Relaxed structures from a DFT study of these cases:
- an inhibitor layer of methanesulfonic acid (bound by MeSO3H + OH* → CH3SO3* + H2O) on amorphous Al2O3 with 7.2 OH per nm²
- a full inhibitor layer of methanesulfonic acid (bound by MeSO3H + OH* → CH3SO3* + H2O) on amorphous Al2O3 with 7.2 OH per nm²

They can include metastable forms and reference structures, such as a clean host or a free molecule. Learned potentials proposed many of the starting structures, and made any amorphous part.

A slab (Al36H14O61), relaxed in r2SCAN+rVV10 with the first 52 atoms held:
111
Lattice="10.3634 0 0 -0.0736 10.699 0 0 0 30" pbc="T T F"
H 0.559 4.656 6
H 9.607 0.713 6.199
H 5.632 10.403 6.731
O 0.467 5.129 6.829
O 9.748 10.666 6.761
H 9.216 6.821 7.071
O 5.081 10.394 7.52
H 5.85 3.325 7.611
H 1.074 0.032 7.696
O 8.667 6.339 7.703
O 9.895 2.857 7.856
O 7.309 9.059 7.923
O 7.394 1.112 8.008
O 5.21 2.731 8.013
O 2.407 3.369 8.13
Al 9.449 4.684 8.081
Al 1.776 5.05 8.104
O 2.843 6.349 8.106
Al 8.641 10.293 8.097
O 1.708 0.529 8.281
Al 1.059 2.227 8.485
Al 5.694 1.061 8.626
O 7.882 4.029 8.639
O 9.609 8.793 8.656
Al 8.473 2.212 8.85
Al 5.698 9.097 8.78
Al 8.071 7.672 8.858
O 3.776 9.044 9.201
Al 3.864 3.176 9.336
O 0.419 4.942 9.326
O 9.387 0.712 9.424
Al 3.141 7.388 9.432
O 4.031 1.361 9.509
O 6.329 7.542 9.528
Al 2.936 10.63 9.5
O 5.972 10.427 9.972
Al 6.879 4.149 10.114
O 0.801 2.328 10.245
O 5.134 4.168 10.174
Al 10.305 8.272 10.16
O 1.593 7.613 10.329
O 9.011 7.104 10.36
O 7.605 2.534 10.503
O 2.728 4.054 10.619
Al 0.226 0.58 10.739
O 4.096 6.629 10.674
Al 0.954 4.024 10.781
O 1.936 10.629 10.955
O 7.274 5.504 11.122
Al 5.875 6.843 11.183
O 9.971 9.604 11.252
Al 4.009 4.947 11.604
Al 5.877 10.121 11.641
Al 8.894 5.928 11.706
O 10.07 4.555 11.959
Al 8.004 1.817 12.093
Al 1.991 7.278 12.08
O 9.726 1.316 12.2
O 6.367 8.452 12.193
O 4.379 10.544 12.498
O 6.868 0.555 12.584
O 2.478 5.652 12.566
O 5.235 5.975 12.619
O 0.282 7.435 12.671
Al 2.546 10.4 12.688
O 4.49 3.604 12.811
Al 10.099 9.139 12.902
O 2.748 8.531 13.067
O 7.602 3.12 13.177
O 2.297 1.444 13.296
O 8.628 5.929 13.514
O 0.888 10.241 13.525
Al 0.37 1.227 13.715
Al 3.503 2.55 13.797
Al 6.011 3.342 13.811
Al 9.705 4.349 13.835
Al 7.071 8.513 13.872
Al 5.359 0.234 14.036
O 8.82 8.612 13.955
Al 2.26 5.395 14.296
Al 5.144 6.152 14.322
O 0.223 2.89 14.365
O 5.055 1.912 14.497
Al 9.955 7.051 14.459
O 0.561 5.527 14.555
H 1.613 3.337 14.83
O 2.577 3.714 14.803
O 6.5 7.151 14.803
O 6.616 9.987 14.791
O 9.407 0.844 14.93
O 6.038 4.726 14.934
O 3.5 6.552 14.883
Al 2.854 8.346 14.935
O 3.882 10.003 14.903
Al 7.655 5.631 15.101
O 0.992 8.055 15.177
O 8.65 4.157 15.356
Al 8.025 10.663 15.684
Al 9.24 2.509 15.779
O 8.86 6.76 15.945
H 3.898 10.075 15.874
H 0.841 8.373 16.076
O 7.6 1.601 16.293
H 8.565 7.603 16.348
O 3.044 8.602 16.687
O 8.419 9.42 16.832
H 7.058 1.846 17.043
O 10.13 2.424 17.255
H 3.065 7.858 17.287
H 0.13 3.217 17.646
H 8.941 9.658 17.6

A slab (Al36C3H20O67S3), relaxed in r2SCAN+rVV10 with the first 52 atoms held:
129
Lattice="10.3634 0 0 -0.0736 10.699 0 0 0 30" pbc="T T F"
H 0.559 4.656 6
H 9.607 0.713 6.199
H 5.632 10.403 6.731
O 0.467 5.129 6.829
O 9.748 10.666 6.761
H 9.216 6.821 7.071
O 5.081 10.394 7.52
H 5.85 3.325 7.611
H 1.074 0.032 7.696
O 8.667 6.339 7.703
O 9.895 2.857 7.856
O 7.309 9.059 7.923
O 7.394 1.112 8.008
O 5.21 2.731 8.013
O 2.407 3.369 8.13
Al 9.449 4.684 8.081
Al 1.776 5.05 8.104
O 2.843 6.349 8.106
Al 8.641 10.293 8.097
O 1.708 0.529 8.281
Al 1.059 2.227 8.485
Al 5.694 1.061 8.626
O 7.882 4.029 8.639
O 9.609 8.793 8.656
Al 8.473 2.212 8.85
Al 5.698 9.097 8.78
Al 8.071 7.672 8.858
O 3.776 9.044 9.201
Al 3.864 3.176 9.336
O 0.419 4.942 9.326
O 9.387 0.712 9.424
Al 3.141 7.388 9.432
O 4.031 1.361 9.509
O 6.329 7.542 9.528
Al 2.936 10.63 9.5
O 5.972 10.427 9.972
Al 6.879 4.149 10.114
O 0.801 2.328 10.245
O 5.134 4.168 10.174
Al 10.305 8.272 10.16
O 1.593 7.613 10.329
O 9.011 7.104 10.36
O 7.605 2.534 10.503
O 2.728 4.054 10.619
Al 0.226 0.58 10.739
O 4.096 6.629 10.674
Al 0.954 4.024 10.781
O 1.936 10.629 10.955
O 7.274 5.504 11.122
Al 5.875 6.843 11.183
O 9.971 9.604 11.252
Al 4.009 4.947 11.604
Al 5.898 10.075 11.638
Al 8.884 5.936 11.725
O 10.076 4.576 11.948
Al 1.99 7.245 12.044
Al 8.052 1.843 12.083
O 9.746 1.292 12.208
O 6.41 8.443 12.22
O 6.904 0.556 12.556
O 2.489 5.636 12.584
O 5.218 6 12.636
O 4.437 10.538 12.6
O 4.522 3.576 12.74
O 0.34 7.485 12.713
Al 2.569 10.445 12.678
O 2.786 8.556 12.914
Al 10.121 9.171 12.912
O 7.617 3.102 13.189
O 2.323 1.484 13.302
O 8.682 6.014 13.509
O 0.935 10.259 13.535
Al 0.406 1.264 13.738
Al 3.551 2.572 13.791
Al 6.028 3.42 13.779
Al 5.617 0.391 13.912
Al 9.672 4.438 13.865
Al 7.116 8.47 13.931
O 8.861 8.677 14.007
O 0.093 2.91 14.319
Al 2.283 5.384 14.323
Al 5.156 6.187 14.353
O 5.107 1.942 14.477
Al 9.957 7.066 14.478
O 0.6 5.551 14.591
Al 2.756 8.309 14.678
O 6.627 10.006 14.807
O 2.881 3.82 14.873
O 6.003 4.74 14.908
O 3.471 6.656 14.861
O 6.482 7.18 14.895
O 9.449 0.801 14.959
O 3.604 9.764 15.161
O 1.07 8.07 15.27
O 8.635 4.211 15.387
Al 9.171 2.54 15.632
Al 7.537 5.624 15.567
Al 8.066 0.06 15.688
H 2.458 3.364 15.678
O 8.918 6.797 15.944
H 0.795 8.718 15.964
H 3.4 10.199 15.995
O 7.577 1.707 16.175
H 6.932 2.179 16.746
O 1.999 2.349 16.707
H 0.747 4.941 16.917
H 9.085 7.077 16.858
O 8.29 9.735 17.098
O 0.365 9.761 17.219
O 9.995 2.478 17.256
O 6.959 5.532 17.311
O 4.545 5.18 17.524
S 1.037 2.757 17.738
O 6.086 3.277 17.732
C 1.117 4.517 17.852
S 5.849 4.7 17.914
S 9.52 9.405 17.94
H 2.157 4.792 18.032
O 9.421 8.032 18.375
H 0.479 4.829 18.676
H 9.447 0.793 18.984
O 1.238 2.177 19.031
C 9.37 10.462 19.332
C 6.058 5.031 19.637
H 5.916 6.097 19.799
H 8.444 10.208 19.844
H 7.059 4.724 19.931
H 10.235 10.286 19.968
H 5.306 4.455 20.171
